Relaxed crystal structures

LiAlS2 (Pna21), relaxed in r2SCAN:
{"group": "Pna2_1", "cell": {"a": 6.51, "b": 7.866, "c": 6.209}, "sites": [["Li", "4a", 0.0848, 0.1225, 0], ["Al", "4a", 0.0738, 0.626, 0.0042], ["S", "4a", 0.0641, 0.6135, 0.3684], ["S", "4a", 0.0956, 0.1391, 0.3931]]}

LiAlS2 (P3m1), relaxed in r2SCAN:
{"group": "P3m1", "cell": {"a": 3.772, "c": 6.421}, "sites": [["Li", "1b", "1/3", "2/3", 0.601], ["Al", "1c", "2/3", "1/3", 0.1575], ["S", "1b", "1/3", "2/3", 0.008], ["S", "1c", "2/3", "1/3", 0.4883]]}

LiAlS2 (P1), no spin, relaxed in r2SCAN:
{"group": "P1", "cell": {"a": 5.515, "b": 6.542, "c": 12.075, "alpha": 88.04, "beta": 89.92, "gamma": 65.08}, "sites": [["Al", "1a", 0, 0, 0], ["Al", "1a", 0.686, 0.5946, 0.1027], ["Li", "1a", 0.3908, 0.1911, 0.2056], ["Li", "1a", 0.0827, 0.8037, 0.3077], ["Al", "1a", 0.7864, 0.4108, 0.4042], ["Al", "1a", 0.4853, 0.013, 0.5068], ["Li", "1a", 0.184, 0.6202, 0.6086], ["Li", "1a", 0.8694, 0.228, 0.7018], ["Al", "1a", 0.5588, 0.8099, 0.8006], ["Li", "1a", 0.2972, 0.4036, 0.9054], ["S", "1a", 0.2916, 0.877, 0.1438], ["S", "1a", 0.9656, 0.5028, 0.2499], ["S", "1a", 0.6834, 0.1199, 0.3656], ["S", "1a", 0.4152, 0.7137, 0.4524], ["S", "1a", 0.0924, 0.306, 0.5428], ["S", "1a", 0.7492, 0.9239, 0.6599], ["S", "1a", 0.4825, 0.523, 0.761], ["S", "1a", 0.184, 0.1023, 0.8563], ["S", "1a", 0.8676, 0.718, 0.9549], ["S", "1a", 0.6247, 0.29, 0.0553]]}

LiAlS2 (P1), relaxed in r2SCAN:
{"group": "P1", "cell": {"a": 5.515, "b": 6.541, "c": 12.076, "alpha": 88.03, "beta": 89.92, "gamma": 65.08}, "sites": [["Al", "1a", 0, 0, 0], ["Al", "1a", 0.686, 0.5946, 0.1027], ["Li", "1a", 0.3909, 0.191, 0.2057], ["Li", "1a", 0.0826, 0.8037, 0.3078], ["Al", "1a", 0.7864, 0.4109, 0.4042], ["Al", "1a", 0.4853, 0.013, 0.5068], ["Li", "1a", 0.184, 0.6203, 0.6086], ["Li", "1a", 0.8693, 0.2281, 0.7017], ["Al", "1a", 0.5588, 0.8099, 0.8006], ["Li", "1a", 0.2972, 0.4036, 0.9054], ["S", "1a", 0.2916, 0.877, 0.1438], ["S", "1a", 0.9656, 0.5028, 0.25], ["S", "1a", 0.6834, 0.12, 0.3656], ["S", "1a", 0.4152, 0.7138, 0.4524], ["S", "1a", 0.0924, 0.306, 0.5428], ["S", "1a", 0.7492, 0.9239, 0.6599], ["S", "1a", 0.4825, 0.5231, 0.761], ["S", "1a", 0.1839, 0.1023, 0.8563], ["S", "1a", 0.8676, 0.718, 0.9549], ["S", "1a", 0.6247, 0.2899, 0.0553]]}

LiAlS2 (F-43m), relaxed in r2SCAN:
{"group": "F-43m", "cell": {"a": 10.783}, "sites": [["Li", "16e", 0.6161, 0.6161, 0.6161], ["Al", "16e", 0.135, 0.135, 0.135], ["S", "4a", 0, 0, 0], ["S", "4b", 0.5, 0.5, 0.5], ["S", "24g", 0.0052, 0.25, 0.25]]}

CsBS2 (P-6m2), relaxed in r2SCAN:
{"group": "P-6m2", "cell": {"a": 9.976, "c": 4.72}, "sites": [["Cs", "3k", 0.4955, 0.5045, 0.5], ["B", "3j", 0.1037, 0.8963, 0], ["S", "3j", 0.206, 0.794, 0], ["S", "3j", 0.8912, 0.1088, 0]]}
